Relaxed structures: amorphous Y53Ta27Hf14Sr6 oxide

A learned potential made each cell by melting and quenching, and DFT then relaxed it at 0 K.

A cell of the glass, with its volume free (Hf5O63Sr2Ta9Y19), relaxed in r2SCAN+rVV10:
98
Lattice="10.9397 0 0 0 10.9397 0 0 0 10.9397" pbc="T T T"
O 3.208 2.962 0.026
Y 10.078 0.291 0.176
Ta 10.812 4.752 0.222
O 7.401 8.854 0.211
O 10.665 9.115 0.17
Ta 5.025 3.675 0.417
O 7.819 0.342 0.453
O 1.345 1.102 0.51
O 10.438 6.634 0.512
O 4.378 5.447 0.663
O 9.379 3.664 0.77
Y 5.777 7.227 0.774
O 5.346 9.66 1.147
O 6.658 4.419 1.424
Y 7.551 2.239 1.585
O 7.839 6.739 1.626
O 0.906 3.985 1.687
O 1.587 7.886 1.754
Y 3.206 9.467 1.847
Ta 7.241 9.892 1.962
O 4.863 2.574 2.092
O 9.634 1.488 2.197
Y 2.447 2.204 2.191
Sr 2.599 5.85 2.299
O 4.243 7.66 2.541
O 9.082 9.895 2.495
Y 10.616 8.38 2.562
O 9.866 5.481 2.791
O 6.685 0.561 2.866
Hf 10.305 3.225 2.923
Ta 7.658 5.365 2.851
O 3.497 0.394 2.997
O 8.221 3.531 3.325
O 6.795 8.583 3.277
O 0.946 9.9 3.52
O 0.806 2.032 3.665
O 5.87 5.674 3.717
O 3.154 3.983 3.805
Hf 5.085 1.336 3.938
Y 10.094 0.226 4.346
Hf 5.26 7.736 4.267
O 1.232 6.208 4.429
Ta 10.337 5.907 4.627
O 9.941 7.824 4.585
O 8.221 5.846 4.725
O 5.839 3.153 4.83
O 10.356 3.984 4.924
Ta 4.515 4.562 4.885
O 4.365 9.361 4.942
Y 2.393 10.519 5.17
O 3.554 1.631 5.287
O 4.001 6.425 5.305
O 8.85 1.694 5.439
O 6.022 0.584 5.587
Y 7.975 3.69 5.712
Sr 1.425 2.717 5.962
O 0.572 0.389 6.094
O 6.3 7.981 6.161
O 8.992 10.082 6.232
Y 8.494 7.817 6.282
Y 2.073 6.773 6.463
O 4.031 4.137 6.639
O 1.859 8.883 6.625
O 10.176 6.122 6.663
Hf 5.581 9.887 6.673
Y 4.817 2.021 7.121
Hf 8.397 0.9 7.246
O 7.177 5.283 7.234
O 3.918 10.778 7.263
O 1.373 4.821 7.395
O 7.048 2.532 7.503
O 9.572 3.289 7.519
Y 10.847 9.806 7.707
Ta 10.495 4.753 8.027
Y 5.589 6.625 7.991
O 6.767 10.909 8.007
O 3.411 6.692 8.209
O 9.121 8.285 8.262
O 2.797 2.395 8.359
O 5.292 8.817 8.583
Y 3.073 9.139 8.572
O 9.609 0.492 8.826
O 0.928 7.936 8.869
O 1.5 10.809 9.018
Y 7.31 4.124 9.089
Y 2.886 4.628 9.102
O 5.065 4.271 9.332
O 9.41 5.331 9.496
O 0.529 3.84 9.604
Ta 2.479 1.24 9.846
O 6.757 6.422 9.848
Y 6.154 10.469 10.043
O 4.03 0.292 10.088
Y 8.738 7.467 10.177
O 6.438 2.557 10.592
O 1.696 5.85 10.704
Ta 1.165 7.745 10.728
O 2.869 8.648 10.7

A cell of the glass, with its volume free (Hf5O64Sr2Ta10Y18), relaxed in r2SCAN+rVV10:
99
Lattice="11.1758 0 0 0 11.1758 0 0 0 11.1758" pbc="T T T"
O 6.446 10.416 0.106
O 4.886 7.721 0.172
O 1.453 4.366 0.278
O 9.395 9.955 0.35
O 2.195 7.239 0.493
Hf 9.576 7.953 0.606
O 10.097 3.282 0.718
Y 3.535 0.572 1.016
Y 6.3 6.04 1.035
O 4.615 2.575 1.141
O 10.365 6.136 1.135
Ta 0.091 10.467 1.128
O 1.824 2.001 1.19
O 7.712 7.728 1.151
O 7.942 4.523 1.349
Ta 3.62 7.646 1.712
O 7.803 0.833 1.834
Y 2.8 3.938 2.005
O 10.878 8.753 2.008
Y 6.592 9.446 2.006
O 4.295 9.694 2.019
Y 6.697 2.755 2.068
O 3.84 5.85 2.101
O 1.743 10.625 2.051
O 10.378 0.392 2.518
Y 9.843 4.653 2.723
O 5.658 7.467 2.84
O 3.546 0.835 3.345
O 0.751 4.025 3.293
O 6.05 4.57 3.267
O 2.664 8.142 3.334
Ta 8.831 0.632 3.579
O 8.696 2.583 3.63
Hf 3.248 10.068 3.837
O 7.735 10.24 3.815
O 10.354 6.512 3.919
Sr 0.94 1.535 3.96
O 6.076 1.78 3.973
Y 0.575 8.126 4.095
O 3.141 3.362 4.187
O 8.243 5.278 4.405
Hf 6.14 6.205 4.362
Ta 4.336 2.018 4.74
O 1.522 10.106 4.925
O 10.017 0.46 5.061
O 7.492 7.645 5.139
O 4.699 9.554 5.084
Y 7.355 3.364 5.245
Y 1.435 4.703 5.343
O 4.423 5.992 5.397
Ta 9.189 6.659 5.463
O 1.45 6.855 5.755
O 10.257 8.403 5.769
Y 6.748 9.68 5.807
O 5.284 3.164 6.011
O 3.531 1.068 6.107
O 7.21 0.615 6.223
O 10.525 5.251 6.332
O 0.818 2.736 6.354
O 6.684 5.338 6.429
Sr 3.38 7.967 6.518
Y 11.143 10.44 6.594
O 8.627 2.811 6.858
Ta 4.79 4.809 6.965
O 2.976 4.29 7.099
O 8.966 6.882 7.396
Y 11.174 7.064 7.742
Ta 8.119 1.161 7.777
Y 2.468 2.167 7.79
Y 10.462 3.499 7.777
O 6.421 8.834 7.867
O 1.066 8.918 7.852
O 9.49 11.127 7.939
O 1.529 0.193 8.108
O 4.793 6.371 8.115
Y 7.048 6.735 8.241
O 5.573 3.816 8.538
O 3.503 8.707 8.865
O 6.812 0.56 9.015
O 1.571 6.211 9.046
Ta 2.029 9.937 9.226
O 0.825 2.685 9.254
O 8.904 2.38 9.361
Y 5.433 9.965 9.5
O 10.268 4.826 9.623
O 3.661 2.228 9.743
Y 3.536 6.656 9.86
O 10.431 7.527 10.028
O 7.425 5.66 10.138
O 3.469 10.839 10.2
Ta 5.108 3.225 10.279
Hf 8.585 4.077 10.612
Hf 0.446 5.972 10.713
O 0.962 9.683 10.721
Y 8.252 0.557 10.9
O 6.888 2.713 10.928
O 4.617 4.923 10.88
O 10.9 0.84 11.114
Ta 0.514 2.607 11.101

A cell of the glass, with its volume free (Hf5O63Sr2Ta9Y19), relaxed in r2SCAN+rVV10:
98
Lattice="10.8853 0 0 0 10.8853 0 0 0 10.8853" pbc="T T T"
O 10.088 10.574 0.065
O 8.157 8.613 0.238
O 5.117 8.894 0.346
O 7.006 0.933 0.507
Y 9.317 1.67 0.457
O 1.418 9.211 0.453
O 10.521 4.752 0.639
Ta 1.466 3.761 0.732
Y 6.517 7.289 0.735
O 3.233 2.915 0.83
O 4.977 5.411 0.96
O 3.577 0.216 1.131
Y 6.797 4.098 1.192
O 0.756 2.015 1.328
O 10.479 7.516 1.39
O 2.969 7.549 1.688
O 5.518 2.308 1.927
O 7.846 5.984 2.034
Ta 1.198 8.255 2.133
O 1.705 4.834 2.198
Y 8.949 9.332 2.164
Ta 6.745 0.82 2.43
O 6.713 9.842 2.441
O 8.758 0.697 2.545
O 8.633 3.213 2.466
Y 4.502 9.248 2.492
Y 9.999 5.419 2.695
Y 3.513 1.835 2.758
Y 3.888 5.624 2.79
O 0.183 9.763 2.816
O 5.621 7.395 2.851
O 0.738 6.896 3.556
O 5.035 0.342 3.725
O 5.889 4.935 3.797
O 2.374 8.955 3.81
Ta 7.086 6.433 3.917
O 8.494 8.048 3.853
O 1.868 1.234 4.046
Ta 9.142 2.18 4.082
O 3.17 3.644 4.106
O 7.173 1.624 4.194
O 10.673 3.48 4.185
O 8.656 5.433 4.53
Hf 1.008 10.396 4.569
O 10.197 0.672 4.849
O 3.576 6.623 4.892
Hf 1.611 2.861 5.12
Ta 1.82 7.245 5.14
O 6.551 7.35 5.523
Hf 6.173 0.393 5.58
O 0.331 8.741 5.728
O 8.672 2.66 5.865
Sr 4.793 4.01 5.897
O 1.086 5.7 5.94
Y 8.71 8.462 6.034
Y 9.826 4.627 6.302
O 7.834 10.513 6.287
O 2.056 10.57 6.326
O 4.866 10.035 6.545
O 2.912 2.131 6.586
O 0.309 2.732 6.7
O 5.636 1.826 6.779
O 2.479 7.992 6.826
Y 4.86 7.809 6.891
O 8.95 6.586 7.04
Y 9.734 0.918 7.211
O 6.064 5.212 7.611
Hf 3.741 0.559 7.66
O 3.267 4.528 7.748
Ta 1.103 9.47 7.665
O 9.992 9.425 7.867
O 8.506 4.287 8.146
Y 1.899 6.149 8.129
O 6.831 7.973 8.15
O 0.165 4.843 8.306
Ta 7.533 6.209 8.334
Y 1.701 3.024 8.353
O 0.729 0.367 8.451
Y 6.997 2.698 8.503
O 2.864 9.914 8.741
O 8.466 1.247 8.867
O 3.964 7.03 8.874
O 1.093 8.015 9.008
O 5.296 0.605 9.086
O 3.027 1.622 9.435
Sr 7.184 10.102 9.468
Y 4.529 5.027 9.634
Ta 9.784 4.504 9.739
O 9.206 6.347 9.672
O 0.079 2.801 9.938
O 5.619 3.185 10.12
O 2.18 4.778 10.115
O 6.727 5.777 10.056
Y 10.138 8.414 10.199
Y 3.266 8.449 10.332
O 8.307 3.482 10.521
Y 1.354 0.444 10.686
Hf 4.653 1.535 10.752

A cell of the glass, with its volume free (Hf5O64Sr2Ta10Y18), relaxed in r2SCAN+rVV10:
99
Lattice="11.0723 0 0 0 11.0723 0 0 0 11.0723" pbc="T T T"
O 0.649 3.173 0.02
Ta 3.375 8.603 0.122
O 10.783 5.559 0.177
Ta 8.158 0.55 0.313
O 10.001 1.111 0.421
O 1.634 8.083 0.551
O 3.692 10.41 0.587
O 6.199 0.347 0.692
Hf 0.979 1.171 0.661
Y 6.795 3.925 0.688
O 2.45 4.781 0.925
O 7.118 7.655 1.363
Y 9.076 6.552 1.539
Ta 0.653 4.6 1.576
O 7.829 2.264 1.689
O 1.019 10.502 1.726
O 5.16 5.151 1.753
Ta 5.452 7.029 1.846
O 10.069 8.614 2.028
O 4.627 1.618 2.094
O 8.04 10.843 2.105
O 1.978 1.903 2.242
O 3.96 8.212 2.156
O 10.496 3.338 2.309
Y 3.595 3.61 2.416
O 7.647 5.037 2.465
Y 3.223 0.006 2.83
O 11.022 6.08 2.802
Y 1.091 8.297 2.828
Hf 6.505 1.038 2.856
O 1.652 4.234 3.368
Y 8.747 3.338 3.619
Y 9.392 10.177 3.6
O 6.473 2.996 3.703
O 5.655 6.794 3.811
O 5.458 10.647 3.922
Y 0.725 2.322 4.125
O 2.575 9.483 4.074
O 10.037 1.149 4.21
Ta 6.146 4.864 4.187
O 2.227 6.892 4.161
O 4.323 4.213 4.324
O 7.6 0.84 4.632
O 2.345 0.896 4.668
Hf 0.898 5.608 4.798
O 0.029 9.283 4.755
O 8.001 5.021 4.879
Y 3.983 7.95 4.918
O 10.519 4.041 5.344
O 8.265 9.391 5.38
Hf 1.56 10.339 5.629
Ta 6.589 10.553 5.691
O 5.93 4.953 6.128
Sr 3.491 2.518 6.183
O 1.888 4.581 6.274
O 0.207 6.803 6.293
O 5.476 9.108 6.337
Y 9.276 1.251 6.392
O 0.489 1.921 6.364
O 5.254 0.711 6.545
O 2.575 8.922 6.6
O 3.962 6.632 6.707
Y 10.001 8.521 6.705
O 7.967 2.888 7.005
Y 8.039 5.082 7.021
O 10.951 10.587 7.136
O 7.614 0.065 7.288
O 2.434 0.338 7.341
Hf 0.332 3.817 7.294
Ta 4.892 5.353 7.789
Y 4.12 10.131 7.781
Y 2.121 7.054 7.908
O 4.741 3.446 8.046
O 8.942 7.029 8.022
Y 6.45 1.84 8.143
Ta 0.816 0.903 8.257
O 1.72 2.679 8.393
O 9.765 4.595 8.41
O 10.268 1.963 8.48
O 6.462 5.925 8.569
O 0.928 5.363 8.844
O 0.205 7.96 8.902
O 3.55 5.702 9.108
O 5.03 0.438 9.331
Ta 10.287 6.36 9.341
O 3.272 8.721 9.318
Sr 7.181 7.952 9.853
O 0.78 11.04 9.912
Y 2.687 3.868 9.971
O 7.686 2.016 10.119
Y 9.641 3.221 10.255
O 8.578 10.105 10.385
O 9.396 7.525 10.632
O 2.73 1.595 10.73
O 4.901 3.01 10.84
O 8.335 4.951 10.776
Ta 4.572 1.145 11.019
O 4.907 7.426 11.027
Y 10.694 9.292 10.996

A cell of the glass, with its volume free (Hf5O63Sr2Ta9Y19), relaxed in r2SCAN+rVV10:
98
Lattice="11.0467 0 0 0 11.0467 0 0 0 11.0467" pbc="T T T"
O 4.764 1.333 0.475
Y 0.807 3.113 0.777
Hf 3.9 5.204 0.792
O 8.333 5.568 0.837
O 2.111 6.259 0.848
O 6.627 7.893 0.86
O 9.535 7.883 0.859
O 0.92 8.402 0.918
Sr 5.788 10.192 0.914
O 10.487 10.579 0.913
Ta 9.204 1.144 1.178
O 2.981 3.47 1.151
O 5.845 4.442 1.165
Y 10.896 6.094 1.154
Y 1.866 10.608 1.349
O 7.956 2.547 1.718
O 3.595 9.308 2.017
Ta 7.431 4.638 2.325
O 10.642 1.887 2.368
Y 4.24 2.243 2.514
O 0.435 4.374 2.461
O 4.094 6.217 2.529
O 8.54 10.984 2.601
Y 2.268 7.622 2.678
Y 10.012 9.094 2.741
O 2.759 0.727 3
O 5.564 0.564 3.19
O 11.013 7.078 3.207
O 0.918 9.749 3.276
O 9.096 4.461 3.413
O 7.2 6.141 3.362
O 6.204 3.452 3.596
Y 7.427 1.428 3.91
Ta 10.709 3.331 3.907
Y 5.336 6.959 4.106
Y 4.263 10.168 4.133
O 6.197 8.954 4.328
O 3.59 3.347 4.464
O 8.984 8.459 4.614
Y 1.377 0.23 4.735
O 3.292 7.94 4.66
Y 9.763 6.233 4.83
O 0.902 2.237 4.899
O 9.254 2.351 4.858
O 0.262 4.671 5.16
Ta 5.188 3.664 5.361
O 5.497 5.443 5.679
Ta 7.617 9.151 5.671
O 7.312 11 5.675
O 3.312 0.395 5.792
O 6.549 2.413 5.926
Y 2.31 6.968 6.368
O 11.033 7.145 6.548
Y 1.933 3.183 6.569
O 6.842 7.665 6.641
O 8.804 5.107 6.681
O 0.77 10.402 6.691
O 4.723 9.605 6.787
Y 8.7 2.743 6.905
O 4.206 3.343 7.044
Y 5.648 0.735 7.144
O 8.944 9.333 7.216
O 4.362 6.909 7.537
Hf 10.922 8.881 7.573
O 9.46 0.902 7.718
O 2.219 5.155 7.678
O 10.823 3.261 7.763
Hf 7.448 6.038 7.792
Y 2.782 10.499 7.823
O 1.992 8.393 7.856
Ta 5.327 8.458 8.195
O 2.139 1.734 8.266
O 6.683 9.98 8.324
O 6.296 4.598 8.387
Hf 4.253 4.992 8.406
O 7.251 1.478 8.462
Y 10.792 5.344 8.457
Ta 8.327 10.83 8.833
O 4.391 0.618 8.867
Y 0.147 1.417 8.996
O 10.353 10.346 9.144
O 8.792 6.076 9.259
O 6.613 7.363 9.261
O 0.051 7.642 9.397
O 4.189 9.019 9.534
O 4.239 3.659 9.903
O 8.634 8.988 10.02
Hf 3.475 1.85 10.085
O 3.983 6.181 10.057
Y 2.379 7.769 10.105
O 1.501 9.868 10.097
Sr 6.675 2.856 10.414
O 0.238 4.743 10.468
Ta 10.655 9.125 10.647
O 8.042 0.395 10.735
O 10.078 2.1 10.78
Ta 7.918 7.289 10.812
O 1.736 1.33 10.936

A cell of the glass, with its volume free (Hf5O64Sr2Ta10Y18), relaxed in r2SCAN+rVV10:
99
Lattice="11.1113 0 0 0 11.1113 0 0 0 11.1113" pbc="T T T"
O 11.015 9.722 0.095
Y 4.952 2.794 0.208
O 7.883 9.663 0.453
Ta 4.204 10.714 0.746
O 7.437 2.388 0.807
O 10.769 4.307 0.889
O 2.066 5.817 0.884
Hf 0.451 0.443 1.02
O 10.59 7.431 0.974
O 8.266 4.929 1.146
Ta 6.754 6.162 1.243
Hf 7.246 0.404 1.252
Y 1.683 8.008 1.414
O 9.497 0.28 1.481
Ta 1.51 4.081 1.467
Hf 9.517 9.171 1.504
O 5.63 4.612 1.555
O 4.07 1.358 1.749
O 5.723 10.139 1.831
O 8.198 7.374 1.963
O 3.062 9.701 1.97
O 1.154 2.026 2.193
Hf 9.854 5.861 2.168
O 5.647 7.061 2.54
O 0.246 9.721 2.672
Y 7.437 3.338 2.832
O 2.895 3.949 2.891
O 0.454 5.053 3.122
O 7.009 1.069 3.15
O 2.731 7.247 3.264
Y 4.367 5.475 3.396
Y 6.707 8.796 3.378
Y 2.933 1.844 3.462
O 9.313 2.368 3.464
O 8.831 9.646 3.467
O 10.452 7.408 3.749
O 8.863 5.014 3.769
O 6.084 4.372 4.247
Y 3.309 9.246 4.179
Y 8.749 0.61 4.367
Ta 10.678 9.173 4.461
Y 10.549 3.626 4.577
O 5.32 9.771 4.581
Y 1.235 6.518 4.709
O 2.703 0.135 4.827
O 10.966 0.005 5.063
O 7.307 7.666 5.248
O 1.206 8.698 5.211
O 1.419 2.434 5.351
O 3.322 5.727 5.393
Y 7.491 5.302 5.606
O 0.484 4.941 5.958
O 9.51 9.277 6.147
Ta 1.329 0.723 6.162
O 9.089 3.682 6.341
O 4.092 2.597 6.442
O 8.598 1.095 6.493
O 3.739 8.675 6.496
Sr 5.102 11.001 6.56
Y 2.373 4.096 6.66
O 5.668 6.316 6.71
O 9.161 6.545 6.783
Ta 8.084 8.124 6.862
Ta 3.855 6.881 6.956
O 6.735 4.106 7.446
O 2.626 0.392 7.525
O 2.055 6.497 7.527
O 0.189 1.174 7.638
O 7.134 9.681 7.644
Ta 8.139 2.556 7.713
O 6.38 1.652 7.804
Y 10.413 5.064 7.821
Ta 5.032 3.011 8.019
O 4.035 4.771 8.05
Y 9.627 10.812 8
O 0.448 9.446 8.388
O 7.338 7.2 8.464
O 1.268 3.917 8.554
Hf 5.935 5.799 8.769
Sr 2.862 9.425 8.828
O 4.32 7.11 8.871
O 8.963 3.895 8.969
O 8.719 1.377 9.138
O 4.008 2.12 9.305
O 9.173 8.894 9.254
Y 1.767 1.836 9.39
O 11.018 6.466 9.365
Y 2.159 5.763 9.663
Ta 10.967 8.335 9.745
O 5.81 4.051 9.772
Y 6.791 8.948 9.78
O 1.776 7.949 10.337
O 4.672 9.596 10.372
O 0.002 1.678 10.712
O 6.3 6.807 10.696
Y 9.281 2.94 10.867
O 2.321 0.175 11.004
O 5.729 0.723 11.033
O 2.498 3.428 11.095
